Relaxed point defects in Cu4TeSe5 (Pmmn)

Each is one defect in a periodic cell, named by the atoms that it adds and removes. Nearby atoms may have rearranged, and its site needn't be the most stable one. Unless it was free, the lattice is the bulk crystal's, which may come from another functional.

One Cu vacancy (Cu23Se30Te6), relaxed in r2SCAN:
59
Lattice="-7.7077 0 -6.5677 0 -8.2803 -6.5677 -7.7077 -8.2803 6.5677" pbc="T T T"
Se -7.694 -7.4 -11.607
Cu -7.72 -6.204 -9.447
Se -11.576 -11.537 -8.07
Se -3.858 -9.156 -8.052
Se -7.67 -9.142 -8.052
Te -5.607 -6.206 -8.092
Se -7.676 -3.265 -8.052
Se -9.582 -6.21 -8.023
Cu -9.678 -12.501 -6.616
Cu -9.624 -8.216 -6.6
Cu -1.902 -8.175 -6.579
Cu -9.627 -4.2 -6.608
Cu -5.764 -8.315 -6.519
Cu -5.767 -4.108 -6.511
Se -11.605 -13.343 -5.111
Se -7.778 -13.305 -5.07
Te -9.643 -10.366 -5.065
Se -5.787 -10.341 -5.108
Se -11.55 -7.401 -5.084
Se -7.709 -7.399 -5.076
Se -7.71 -5.015 -5.078
Se -5.775 -2.071 -5.123
Se -3.83 -7.406 -5.036
Se -3.825 -5.021 -5.033
Cu -11.708 -10.43 -3.621
Cu -7.58 -10.355 -3.61
Cu -3.982 -10.325 -3.628
Cu -7.555 -2.065 -3.613
Cu -4.001 -2.034 -3.61
Cu -11.468 -6.217 -2.95
Cu -7.834 -6.205 -2.952
Cu -7.997 -14.48 -2.92
Cu -3.704 -6.198 -2.907
Te -5.855 -14.493 -1.557
Se -11.578 -11.553 -1.484
Se -7.708 -11.57 -1.473
Se -11.581 -9.173 -1.508
Se -7.701 -9.178 -1.481
Se -3.863 -9.156 -1.493
Se -9.651 -6.216 -1.485
Te -5.786 -6.214 -1.484
Se -3.871 -3.258 -1.487
Se -7.693 -3.25 -1.484
Se -9.765 -14.494 -1.432
Cu -9.62 -12.532 0
Cu -5.775 -12.378 0.019
Cu -13.48 -8.332 0.019
Cu -9.678 -8.214 -0.043
Cu -5.794 -4.071 0.048
Cu -5.796 -8.349 0.052
Se -5.786 -10.363 1.448
Se -7.693 -13.311 1.531
Te -9.644 -10.36 1.506
Se -11.603 -7.368 1.46
Se -7.781 -7.402 1.505
Se -3.843 -5.018 1.483
Te -1.912 -2.053 1.5
Cu -7.574 -10.374 2.95
Se -7.69 -9.154 5.084
